Relaxed structures: amorphous SiO2/HfO2 with an oxide layer of 75% Ho and 25% Mo

Each slab has the added oxide between SiO2 below and HfO2 above. Learned potentials melted, quenched and relaxed it. DFT then relaxed only its middle, for up to 12 steps.

A slab (Hf24Ho6Mo2O111Si24), relaxed in r2SCAN:
167
Lattice="10.5 0 0 0 10.5 0 0 0 30" pbc="T T F"
O 9.397 2.346 5.399
O 0.727 4.237 5.432
O 8.346 4.826 5.406
Si 9.644 3.925 5.801
O 1.41 1.772 5.868
O 10.32 10.194 5.889
O 6.551 6.678 6.012
O 3.377 3.662 6.076
Si 10.37 1.303 6.185
Si 1.814 3.294 6.279
O 2.364 9.515 6.394
Si 7.235 5.285 6.522
O 4.699 8.564 6.618
O 6.019 4.172 6.667
Si 0.819 9.331 6.844
O 4.219 6.012 6.937
Si 5.361 7.169 7.004
Si 4.443 4.417 7.06
O 0.429 7.787 7.173
O 9.6 4.135 7.387
Si 3.451 9.07 7.522
O 9.992 1.498 7.766
O 1.483 3.366 7.877
O 7.773 5.666 8.032
O 0.869 9.965 8.344
O 2.749 7.837 8.359
Si 0.24 4.218 8.506
Si 1.226 7.245 8.521
O 5.928 7.349 8.532
O 4.053 10.207 8.525
O 4.112 3.984 8.585
O 0.948 5.666 8.617
Si 10.428 0.563 9.02
Si 7.069 6.461 9.254
O 0.356 7.809 9.744
O 9.291 9.961 9.669
O 10.089 3.792 9.895
Si 4.63 4.684 10.034
O 8.164 7.427 9.995
O 6.139 5.339 10.054
Si 4.4 10.475 10.085
O 0.474 1.348 10.278
Si 9.473 8.435 10.289
O 5.977 0.343 10.401
O 3.4 1.177 10.526
O 3.571 5.756 10.675
Si 0.309 2.81 10.94
O 3.989 9.225 11.037
O 1.84 3.323 11.068
O 4.53 3.446 11.084
Si 3.234 2.526 11.345
O 9.804 8.433 11.885
Si 6.568 0.275 11.951
O 1.744 7.098 12.05
O 9.872 2.761 12.223
Si 3.104 6.246 12.164
O 8.112 0.716 12.299
Si 4.565 8.832 12.516
O 6.161 9.255 12.456
O 5.653 1.288 12.796
O 4.25 7.256 12.751
Si 0.42 7.675 12.84
O 2.997 2.245 12.962
Si 8.954 1.843 13.199
O 2.909 4.975 13.215
O 10.244 6.402 13.539
O 3.88 9.69 13.734
O 0.884 8.809 13.93
Si 2.647 3.575 14.001
O 7.972 2.765 14.088
O 9.998 1.147 14.242
Hf 4.482 1.163 14.34
O 7.872 8.45 14.565
O 1.192 3.443 14.692
O 6.07 6.372 14.747
O 3.82 3.079 14.998
Ho 9.649 9.657 15.134
Ho 10.228 5.498 15.384
Ho 2.418 9.142 15.633
O 5.898 1.603 15.734
Mo 6.992 7.412 15.692
Hf 7.655 2.535 16.041
O 3.738 0.335 16.052
Hf 0.366 2.063 16.189
O 0.147 7.746 16.183
O 0.966 0.075 16.287
O 9.523 3.584 16.38
O 8.306 6.241 16.404
O 8.846 0.986 16.59
O 5.761 8.413 16.563
O 1.506 5.566 16.663
Ho 4.196 2.429 17.082
O 6.825 3.988 17.141
O 8.543 8.898 17.16
O 1.933 2.9 17.296
O 3.972 4.535 17.408
Si 9.771 7.873 17.518
O 2.87 8.95 17.877
Ho 4.944 9.865 17.955
Mo 2.139 4.773 18.085
Hf 8.052 4.951 18.367
O 9.658 6.565 18.493
Hf 8.658 0.025 18.621
O 6.815 0.747 18.551
O 10.499 1.051 18.573
O 6.562 6.409 18.634
O 0.028 8.859 18.639
O 3.387 0.91 18.66
O 3.094 6.302 18.776
Hf 1.65 10.296 18.858
O 5.137 2.831 19.03
O 8.607 3.123 19.041
O 0.713 4.383 19.07
Hf 4.991 4.939 19.158
O 5.053 8.683 19.792
O 3.172 4.026 19.887
O 8.226 8.905 19.874
O 6.771 4.334 19.995
Hf 6.871 2.276 20.108
Ho 10.359 2.554 20.157
Hf 3.239 7.669 20.238
Hf 3.528 2.131 20.3
Hf 10.285 7.55 20.329
Hf 6.774 7.597 20.271
O 1.772 9.052 20.413
O 8.581 1.112 20.63
O 1.672 1.258 20.626
O 4.947 6.312 20.777
O 8.588 6.449 20.794
O 1.431 6.525 20.779
O 5.198 1.171 20.854
O 3.32 2.348 22.394
O 6.82 2.35 22.395
O 10.314 2.352 22.396
O 3.319 7.6 22.406
O 6.821 7.602 22.408
O 10.313 7.603 22.409
O 3.322 5.075 22.598
O 6.824 5.075 22.6
O 10.322 5.077 22.602
O 3.321 10.321 22.592
O 6.822 10.322 22.595
O 10.321 10.324 22.595
Hf 1.571 0.937 22.878
Hf 5.073 0.936 22.878
Hf 8.571 0.94 22.88
Hf 1.572 6.189 22.892
Hf 5.074 6.188 22.891
Hf 8.572 6.193 22.895
Hf 3.322 3.599 23.98
Hf 6.823 3.599 23.983
Hf 10.322 3.601 23.984
Hf 3.322 8.855 23.987
Hf 6.822 8.854 23.989
Hf 10.321 8.856 23.99
O 1.571 2.307 24.348
O 5.072 2.306 24.35
O 8.57 2.307 24.355
O 1.575 4.747 24.414
O 5.072 4.746 24.413
O 8.573 4.748 24.416
O 1.569 7.56 24.362
O 5.071 7.559 24.363
O 8.569 7.56 24.37
O 1.573 10.002 24.409
O 5.071 10.002 24.409
O 8.572 10.004 24.412

A slab (Hf24Ho6Mo2O111Si24), relaxed in r2SCAN:
167
Lattice="10.5 0 0 0 10.5 0 0 0 30" pbc="T T F"
O 6.332 1.3 5.345
O 9.19 0.723 5.365
O 3.861 0.31 5.508
O 1.359 10.039 5.591
O 3.289 8.157 5.772
O 3.444 5.372 5.924
Si 7.74 1.018 6.119
Si 10.483 0.13 6.237
Si 4.929 1.329 6.199
Si 2.856 9.693 6.154
O 4.402 2.863 6.279
Si 3.821 6.833 6.551
O 5.456 6.79 6.568
O 7.414 4.981 6.838
O 1.947 3.514 6.924
Si 3.469 4.04 6.874
O 8.003 7.577 6.934
O 7.447 10.14 6.901
O 0.426 1.409 7.107
O 7.867 2.301 7.106
O 9.841 3.925 7.072
O 9.927 9.384 7.11
Si 6.879 6.454 7.263
Si 0.567 2.962 7.498
Si 8.284 3.799 7.534
Si 8.409 9.022 7.539
O 5.157 0.792 7.732
O 3.045 9.826 7.784
O 3.082 6.84 8.029
O 3.98 4.497 8.379
O 5.314 8.679 8.552
Si 4.472 10.071 8.558
O 6.716 6.516 8.882
O 0.556 2.949 9.116
O 8.104 3.951 9.125
O 8.279 9.181 9.131
Si 3.523 5.835 9.187
Si 5.8 7.58 9.622
O 2.255 5.494 10.023
O 3.9 10.179 10.093
O 4.517 6.74 10.171
O 1.852 1.139 10.622
Si 0.963 2.501 10.631
Si 7.312 3.76 10.556
Si 8.083 8.983 10.729
O 6.077 4.706 10.791
O 6.863 2.181 10.89
O 6.681 8.086 10.886
O 1.415 8.931 10.904
Si 2.5 10.191 10.988
O 9.382 8.232 11.277
O 10.138 2.109 11.482
O 1.548 3.716 11.556
Si 1.969 5.3 11.596
O 7.746 10.319 11.574
O 8.463 4.159 11.672
O 0.75 6.377 11.765
Si 0.399 7.965 11.806
Si 7.135 1.21 12.173
Ho 5.557 6.071 12.324
Si 9.309 3.046 12.497
O 3.241 5.621 12.533
O 2.949 10.079 12.524
O 8.17 2.046 13.101
O 4.925 8.394 13.248
O 5.967 0.843 13.261
O 0.366 8.275 13.395
O 7.382 6.569 13.553
Si 3.631 9.224 13.721
O 9.879 3.801 13.784
O 5.58 4.598 13.865
O 9.133 0.077 14.603
O 2.351 3.455 14.592
Ho 7.668 4.694 14.574
Ho 6.707 8.231 14.637
O 2.614 8.309 14.585
Ho 3.708 5.141 14.726
Si 1.108 7.708 14.737
Si 5.406 0.764 14.806
O 1.382 6.092 14.836
O 3.976 10.462 14.76
Hf 0.64 4.271 15.414
O 4.922 2.109 15.532
O 5.196 7.005 15.563
O 6.375 10.337 15.746
O 7.86 2.327 15.848
Mo 9.185 1.15 15.914
O 0.282 2.023 15.894
O 0.267 8.196 16.024
Ho 2.691 1.927 16.082
O 9.425 5.074 16.117
O 6.903 4.868 16.625
O 7.747 8.148 16.57
O 4.352 4.715 16.874
O 1.814 4.064 17.046
O 2.057 10.404 17.007
O 8.965 0.021 17.345
Ho 5.876 2.972 17.323
Hf 5.551 6.36 17.352
Hf 9.473 8.328 17.549
Hf 6.72 9.779 17.826
Hf 8.668 4.91 17.983
O 3.311 2.174 18.149
O 5.275 8.46 18.194
O 7.639 3.18 18.546
Hf 3.136 4.396 18.522
O 5.799 0.885 18.564
O 10.149 3.656 18.582
O 7.113 6.288 18.627
O 9.861 6.636 18.575
Mo 1.806 10.275 18.716
O 3.947 6.359 18.837
O 0.816 8.79 18.881
O 8.024 8.833 19.078
O 0.796 1.104 19.222
O 4.883 3.663 19.24
O 3.383 10.069 19.634
O 1.558 4.965 19.891
Hf 4.252 7.992 19.941
Hf 4.388 1.81 20
Hf 0.665 3.025 20.087
O 8.451 5.111 20.308
Hf 0.759 6.772 20.326
Hf 7.811 7.095 20.319
Hf 7.755 3.278 20.475
O 2.621 2.558 20.722
O 2.435 7.711 20.805
O 9.482 2.483 20.948
O 5.961 7.758 20.872
O 6.042 2.385 20.975
O 9.618 7.675 20.972
O 0.757 1.144 22.55
O 4.253 1.145 22.552
O 7.756 1.144 22.551
O 0.757 6.395 22.554
O 4.254 6.394 22.555
O 7.753 6.396 22.555
O 0.754 3.666 22.743
O 4.255 3.667 22.747
O 7.755 3.667 22.746
O 0.755 8.916 22.745
O 4.258 8.919 22.744
O 7.754 8.916 22.748
Hf 2.504 2.548 23.036
Hf 6.005 2.549 23.036
Hf 9.505 2.548 23.035
Hf 2.506 7.799 23.038
Hf 6.004 7.797 23.041
Hf 9.505 7.798 23.04
Hf 0.755 5.132 24.133
Hf 4.254 5.132 24.136
Hf 7.755 5.132 24.134
Hf 0.756 10.383 24.132
Hf 4.256 10.383 24.133
Hf 7.756 10.382 24.134
O 2.504 1.172 24.508
O 6.006 1.167 24.503
O 9.505 1.168 24.504
O 2.505 6.423 24.511
O 6.002 6.418 24.511
O 9.505 6.419 24.508
O 2.502 3.981 24.562
O 6.006 3.977 24.565
O 9.505 3.979 24.563
O 2.506 9.233 24.561
O 6.004 9.226 24.57
O 9.506 9.229 24.566

A slab (Hf24Ho6Mo2O111Si24), relaxed in r2SCAN:
167
Lattice="10.5 0 0 0 10.5 0 0 0 30" pbc="T T F"
O 3.067 4.83 5.437
O 4.667 7.1 5.505
O 5.625 4.54 5.557
O 2.52 8.545 5.632
O 5.421 1.825 5.817
O 1.335 2.779 5.846
O 4.965 9.688 5.949
O 0.708 10.421 5.889
Si 4.436 5.567 5.951
O 0.04 7.7 5.966
O 9.241 5.176 6.077
Si 4.02 8.399 6.241
O 3.071 0.876 6.338
O 7.597 3.036 6.316
Si 1.106 8.886 6.349
Si 5.995 3.208 6.421
Si 1.522 1.25 6.452
Si 2.011 4.146 6.479
Si 4.64 0.647 6.583
Si 10.241 6.297 6.744
O 1.077 5.396 6.933
Si 8.636 4.002 7.046
O 4.352 5.691 7.571
O 9.753 3.099 7.787
O 2.792 3.655 7.832
O 5.402 3.393 7.946
O 3.855 8.33 7.871
O 1.115 1.322 7.997
O 1.316 8.785 7.976
O 5.012 0.699 8.167
O 7.817 4.798 8.203
O 9.558 6.74 8.164
Si 4.153 4.334 8.43
Si 10.461 2.067 8.805
Si 2.661 8.774 8.893
Si 8.626 5.834 9.132
O 9.386 1.014 9.446
O 2.982 10.227 9.548
Si 4.517 0.315 9.646
O 4.184 4.75 9.943
O 7.616 6.77 9.978
O 0.592 2.9 10.076
O 2.443 7.722 10.102
O 9.64 5.12 10.175
O 5.455 9.699 10.359
O 4.377 1.559 10.654
Si 9.035 1.222 11.034
Si 10.073 3.836 11.047
O 8.769 2.839 11.183
Si 7.736 7.153 11.537
Si 3.945 4.7 11.559
Si 2.712 7.564 11.702
O 7.788 0.586 11.771
O 10.471 0.749 11.771
Ho 2.463 1.752 11.839
O 2.707 3.729 11.782
O 9.095 8.045 11.808
Si 5.334 9.163 11.91
O 6.394 7.914 12.043
O 3.479 6.198 12.058
O 3.756 8.751 12.11
O 5.31 4.21 12.24
Ho 5.819 2.126 12.276
O 7.942 5.806 12.419
O 0.177 4.083 12.476
O 1.25 7.687 12.458
Si 10.236 7.953 12.98
O 5.7 10.251 13.017
Si 0.066 0.51 13.414
O 3.993 1.929 13.469
O 10.216 9.438 13.689
O 1.458 1.212 13.778
Ho 7.614 0.117 14.042
Si 8.411 5.768 13.975
O 9.629 6.875 14.06
O 9.455 1.384 14.163
O 6.788 2.108 14.249
Ho 0.343 3.284 14.445
O 8.876 4.33 14.588
O 7.044 5.865 14.848
O 3.427 7.889 14.77
O 2.268 3.878 15.091
Hf 3.669 2.615 15.292
Hf 7.056 3.616 15.423
Ho 4.97 6.277 15.409
O 5.084 4.089 15.479
O 7.847 9.781 15.969
O 0.823 7.983 16.123
Mo 2.525 8.127 16.272
O 1.936 1.672 16.727
O 10.406 3.264 16.76
O 4.523 1.711 16.987
O 3.238 6.549 16.98
O 3.026 9.65 16.991
O 9.78 0.708 17.111
O 7.201 2.712 17.099
O 5.968 6.994 17.085
Si 8.636 10.022 17.31
Mo 0.454 1.962 17.762
O 9.178 8.756 18.167
Hf 3.186 0.832 18.383
Hf 6.158 1.534 18.352
O 7.746 0.211 18.52
O 4.993 10.266 18.595
O 1.222 0.149 18.705
O 4.808 4.99 18.703
O 1.255 5.226 18.728
O 8.209 5.552 18.739
Ho 10.139 6.802 18.813
Hf 6.322 6.483 18.875
Hf 3.044 6.209 18.967
O 1.901 2.489 19.072
O 1.747 7.788 19.084
O 9.934 2.918 19.386
O 4.436 2.096 19.543
O 4.475 7.399 19.712
O 6.809 2.838 19.817
O 6.883 8.115 19.901
Hf 8.349 4.106 20.128
Hf 1.125 3.938 20.21
Hf 1.137 9.392 20.22
Hf 8.401 9.458 20.19
Hf 4.983 3.818 20.298
Hf 5.063 9.248 20.266
O 9.975 8.078 20.467
O 3.111 10.166 20.568
O 3.05 4.888 20.664
O 6.554 5.197 20.746
O 10.047 5.188 20.741
O 10.023 0.105 20.77
O 6.612 10.491 20.813
O 1.323 4.014 22.377
O 4.82 4.012 22.379
O 8.32 4.013 22.377
O 1.322 9.264 22.375
O 4.82 9.263 22.377
O 8.322 9.264 22.374
O 1.323 1.291 22.57
O 4.822 1.29 22.571
O 8.321 1.29 22.57
O 1.323 6.541 22.571
O 4.822 6.539 22.574
O 8.323 6.54 22.57
Hf 3.071 0.178 22.86
Hf 6.571 0.177 22.859
Hf 10.072 0.178 22.859
Hf 3.071 5.427 22.862
Hf 6.572 5.426 22.862
Hf 10.072 5.427 22.861
Hf 1.323 2.763 23.96
Hf 4.822 2.762 23.961
Hf 8.322 2.762 23.96
Hf 1.322 8.014 23.96
Hf 4.823 8.013 23.961
Hf 8.323 8.013 23.958
O 3.069 4.057 24.337
O 6.572 4.058 24.336
O 10.072 4.056 24.333
O 3.07 9.308 24.334
O 6.573 9.308 24.333
O 10.07 9.307 24.331
O 3.073 1.615 24.385
O 6.572 1.617 24.384
O 10.071 1.615 24.384
O 3.072 6.866 24.386
O 6.574 6.868 24.384
O 10.072 6.866 24.385

A slab (Hf24Ho6Mo2O111Si24), relaxed in r2SCAN:
167
Lattice="10.5 0 0 0 10.5 0 0 0 30" pbc="T T F"
O 4.816 9.271 5.434
O 5.303 1.534 5.56
O 7.318 10.379 5.645
O 2.946 6.941 5.657
O 1.127 8.597 5.748
O 5.71 4.229 5.861
Si 5.718 0.02 6.008
O 1.994 0.681 6.077
O 5.503 6.865 6.142
Si 4.252 7.87 6.15
O 0.053 6.23 6.224
Si 1.434 7.113 6.343
Si 5.011 2.874 6.442
O 3.381 3.003 6.408
O 7.854 5.862 6.36
O 9.991 10.393 6.351
O 0.699 2.908 6.518
O 8.59 2.023 6.635
Si 6.28 5.552 6.648
Si 1.025 9.971 6.576
Si 8.499 0.38 6.657
Si 2.096 2.129 6.833
Si 9.253 5.872 7.192
Si 9.8 2.844 7.365
O 5.594 0.103 7.631
O 3.852 8.416 7.617
O 9.397 4.352 7.731
O 5.571 2.79 7.987
O 1.685 7.072 7.962
O 1.512 9.627 8.107
O 8.112 10.235 8.1
O 6.005 5.307 8.249
O 2.183 1.842 8.438
O 9.069 6.907 8.456
Si 2.499 8.381 8.498
O 10.091 1.973 8.701
Si 6.66 10.375 8.813
Si 5.738 3.947 9.126
O 4.066 4.015 9.427
Si 2.854 2.923 9.553
O 6.205 9.066 9.61
O 6.744 1.149 9.856
O 1.368 3.594 9.911
Si 9.223 6.969 10.072
O 2.666 8.004 10.085
Si 0.223 2.449 10.181
O 6.666 3.948 10.439
O 0.209 7.34 10.522
O 3.421 1.915 10.667
O 8.668 5.596 10.71
O 6.266 6.646 10.707
O 8.363 8.177 10.789
O 9.305 2.891 10.933
Si 6.692 8.216 10.893
Si 1.7 7.14 11.121
Mo 7.882 1.724 11.233
O 0.958 1.464 11.267
Si 7.146 5.359 11.261
O 1.947 5.59 11.505
O 8.771 0.285 11.559
Si 2.47 1.776 11.988
O 6.255 8.831 12.287
O 7.011 2.055 12.627
O 1.687 7.865 12.577
O 2.488 3.263 12.665
O 6.943 5.292 12.811
O 3.107 0.654 12.886
Si 1.766 4.696 12.93
Ho 9.574 9.239 12.993
O 4.152 7.813 13.549
O 0.345 4.419 13.577
Ho 4.624 9.931 13.775
Ho 6.271 7.034 13.919
Si 2.625 7.353 13.855
O 0.821 10.03 13.867
O 2.631 5.689 13.967
O 8.293 7.901 14.173
O 8.594 10.379 14.475
O 6.202 9.205 15.055
O 2.094 7.906 15.222
Si 7.818 9.173 15.197
Mo 1.538 0.065 15.403
O 1.005 1.737 15.51
O 3.346 10.402 15.548
Ho 10.288 3.824 15.623
O 10.432 6.135 15.926
O 6.788 6.327 15.926
Ho 2.31 6.219 16.642
O 8.255 8.693 16.672
O 0.74 9.726 16.713
O 8.411 4.427 16.78
O 4.53 4.767 16.777
O 4.465 7.24 16.834
Si 5.559 6.052 16.931
Hf 8.89 6.497 16.899
O 1.333 4.174 16.971
Ho 4.443 9.021 18.168
O 2.279 7.801 18.265
O 6.244 5.508 18.388
O 9.679 7.854 18.441
O 6.349 0.02 18.473
O 9.781 2.84 18.543
O 6.397 7.955 18.493
O 9.672 5.398 18.638
O 2.618 10.372 18.607
Hf 4.446 4.143 18.74
O 2.694 5.349 18.728
O 9.662 10.477 18.673
Hf 8.039 3.948 18.809
Hf 0.877 9.248 18.785
Hf 7.958 9.226 18.788
O 6.027 2.908 18.894
O 3.034 2.784 18.991
Hf 1.038 3.941 18.952
Hf 2.621 1.158 20.114
Hf 6.337 1.231 20.053
Hf 9.724 1.392 20.092
Hf 2.62 6.781 20.12
Hf 6.217 6.753 20.127
O 4.375 7.802 20.065
Hf 9.701 6.695 20.19
O 0.971 2.451 20.348
O 8.022 2.487 20.273
O 7.992 7.839 20.398
O 0.898 7.862 20.395
O 4.599 5.192 20.519
O 7.887 5.25 20.488
O 4.493 0.42 20.553
O 0.92 5.275 20.578
O 0.935 10.462 20.564
O 7.932 10.482 20.568
O 2.71 1.184 22.233
O 6.206 1.181 22.235
O 9.71 1.18 22.239
O 2.712 6.434 22.241
O 6.208 6.431 22.244
O 9.707 6.43 22.244
O 2.705 3.908 22.436
O 6.206 3.906 22.435
O 9.711 3.903 22.434
O 2.706 9.159 22.439
O 6.209 9.153 22.434
O 9.707 9.155 22.43
Hf 0.957 5.019 22.728
Hf 4.456 5.021 22.729
Hf 7.96 5.02 22.726
Hf 0.956 10.271 22.72
Hf 4.459 10.268 22.721
Hf 7.957 10.269 22.72
Hf 2.707 2.431 23.821
Hf 6.206 2.433 23.819
Hf 9.708 2.434 23.822
Hf 2.707 7.684 23.825
Hf 6.208 7.682 23.826
Hf 9.708 7.686 23.823
O 0.965 1.138 24.194
O 4.459 1.138 24.193
O 7.95 1.141 24.191
O 4.453 3.578 24.249
O 7.959 3.58 24.246
O 0.964 6.391 24.197
O 4.458 6.388 24.203
O 7.959 6.39 24.199
O 0.953 8.831 24.248
O 4.459 8.828 24.247
O 7.958 8.832 24.247
O 0.956 3.578 24.254

A slab (Hf24Ho6Mo2O111Si24), relaxed in r2SCAN:
167
Lattice="10.5 0 0 0 10.5 0 0 0 29" pbc="T T F"
O 3.835 1.949 5.131
O 5.42 7.312 5.13
O 4.566 9.791 5.214
O 7.179 9.641 5.292
O 4.214 4.76 5.378
O 2.009 0.063 5.565
O 0.617 8.298 5.622
O 9.753 10.49 5.623
O 2.869 7.014 5.669
Si 5.799 8.831 5.696
Si 3.579 0.453 5.774
O 0.619 5.64 5.758
Si 4.319 6.324 5.874
O 7.817 1.751 5.981
Si 3.627 3.347 5.977
Si 8.202 0.136 6.104
Si 0.658 9.84 6.12
O 2.006 3.444 6.155
Si 1.352 7.005 6.218
O 9.778 3.491 6.265
Si 0.667 4.243 6.588
Si 8.435 2.931 6.965
O 5.976 8.555 7.289
O 3.978 0.544 7.352
O 4.425 3.103 7.373
O 7.401 4.099 7.488
O 4.625 6.351 7.476
O 0.725 9.852 7.728
O 8.092 10.269 7.698
O 1.272 7.04 7.851
Si 4.677 1.736 8.211
O 0.771 4.534 8.186
O 8.822 2.155 8.332
Si 5.634 7.336 8.302
O 6.238 1.427 8.535
Si 7.788 0.97 8.746
O 6.863 6.361 8.752
Si 0.799 5.983 8.935
Si 7.105 4.758 8.975
Si 1.186 10.016 9.257
O 1.393 1.119 9.502
O 3.946 1.779 9.637
O 9.946 6.546 9.607
O 4.916 8.008 9.577
O 2.517 9.19 9.73
O 5.922 4.071 9.881
O 8.402 4.592 9.912
O 8.144 0.513 10.244
O 1.842 5.771 10.151
O 10.434 9.586 10.201
Si 3.876 8.776 10.541
Si 9.11 5.767 10.782
Si 1.315 1.776 10.988
Si 9.464 0.046 11.077
Si 4.134 1.229 11.139
O 1.645 3.339 11.051
O 4.595 10.156 11.109
Si 1.33 4.868 11.393
O 10.352 1.356 11.532
Si 5.591 3.985 11.497
O 10.261 5.013 11.718
O 4.516 5.205 11.74
O 2.611 1.102 11.796
O 4.981 2.442 11.845
O 8.221 6.561 11.806
O 3.571 7.733 11.767
O 8.97 9.785 12.392
O 6.781 4.143 12.548
Si 3.638 6.296 12.534
O 2.122 5.553 12.645
O 6.901 0.649 13.418
O 1.233 9.711 13.558
Si 8.239 10.321 13.743
O 1.332 2.164 13.755
Ho 8.244 5.823 13.818
Mo 2.128 0.618 14.111
O 3.815 6.533 14.12
O 3.913 0.365 14.191
Ho 6.69 2.715 14.267
O 4.654 4.037 14.417
O 8.65 3.704 14.476
O 10.023 6.895 14.55
O 7.799 9.017 14.623
O 9.378 0.549 14.674
O 6.267 6.545 14.823
Ho 1.525 6.075 14.861
Ho 5.742 9.822 15.062
Ho 10.312 8.962 15.275
Ho 10.194 2.557 15.372
Mo 5.046 5.371 15.473
O 1.151 4.179 15.745
O 1.595 0.606 15.82
O 1.701 7.954 15.813
O 6.504 1.044 15.91
O 6.459 4.204 15.981
O 3.514 5.507 16.575
O 5.839 9.254 17.311
O 8.504 2.559 17.363
O 0.611 2.412 17.537
O 3.152 2.449 17.517
O 8.475 6.048 17.506
O 5.888 6.102 17.496
O 0.517 9.518 17.539
O 8.383 9.455 17.498
Hf 1.905 4.129 17.616
O 3.155 9.616 17.562
O 0.969 6.067 17.67
Hf 7.218 0.831 17.759
Hf 1.893 7.965 17.779
Hf 2.014 0.773 17.91
Hf 7.272 4.262 17.88
Hf 7.297 7.735 17.914
O 6.043 2.552 17.975
Hf 9.929 6.01 19.05
O 3.5 7.612 19.016
Hf 4.625 9.492 19.005
Hf 9.819 2.518 19.088
Hf 4.478 2.555 19.111
O 3.469 4.392 19.084
Hf 4.662 5.988 19.113
Hf 9.751 9.533 19.117
O 8.717 0.808 19.267
O 8.766 4.27 19.307
O 6.039 0.504 19.442
O 3.502 0.768 19.375
O 0.773 4.198 19.449
O 8.715 7.737 19.366
O 0.755 0.739 19.538
O 0.721 7.837 19.528
O 6.029 7.78 19.526
O 6.048 4.432 19.565
O 4.862 2.519 21.192
O 10.116 2.503 21.194
O 4.865 6.009 21.193
O 10.12 6.006 21.195
O 4.863 9.506 21.185
O 10.113 9.512 21.188
O 2.14 2.513 21.392
O 7.39 2.512 21.387
O 2.143 6.01 21.388
O 7.395 6.007 21.382
O 2.14 9.511 21.381
O 7.387 9.508 21.392
Hf 1.025 0.76 21.674
Hf 6.278 0.761 21.674
Hf 1.027 4.261 21.68
Hf 6.274 4.261 21.677
Hf 1.028 7.761 21.672
Hf 6.276 7.756 21.674
Hf 3.611 2.512 22.778
Hf 8.861 2.508 22.776
Hf 3.613 6.011 22.778
Hf 8.861 6.006 22.775
Hf 3.611 9.51 22.769
Hf 8.864 9.507 22.773
O 4.904 0.762 23.141
O 10.154 0.756 23.148
O 10.154 4.256 23.15
O 4.905 7.761 23.145
O 10.155 7.763 23.142
O 2.464 0.759 23.2
O 7.714 0.761 23.201
O 2.464 4.264 23.209
O 4.905 4.263 23.152
O 7.713 4.261 23.204
O 2.464 7.764 23.199
O 7.714 7.753 23.201
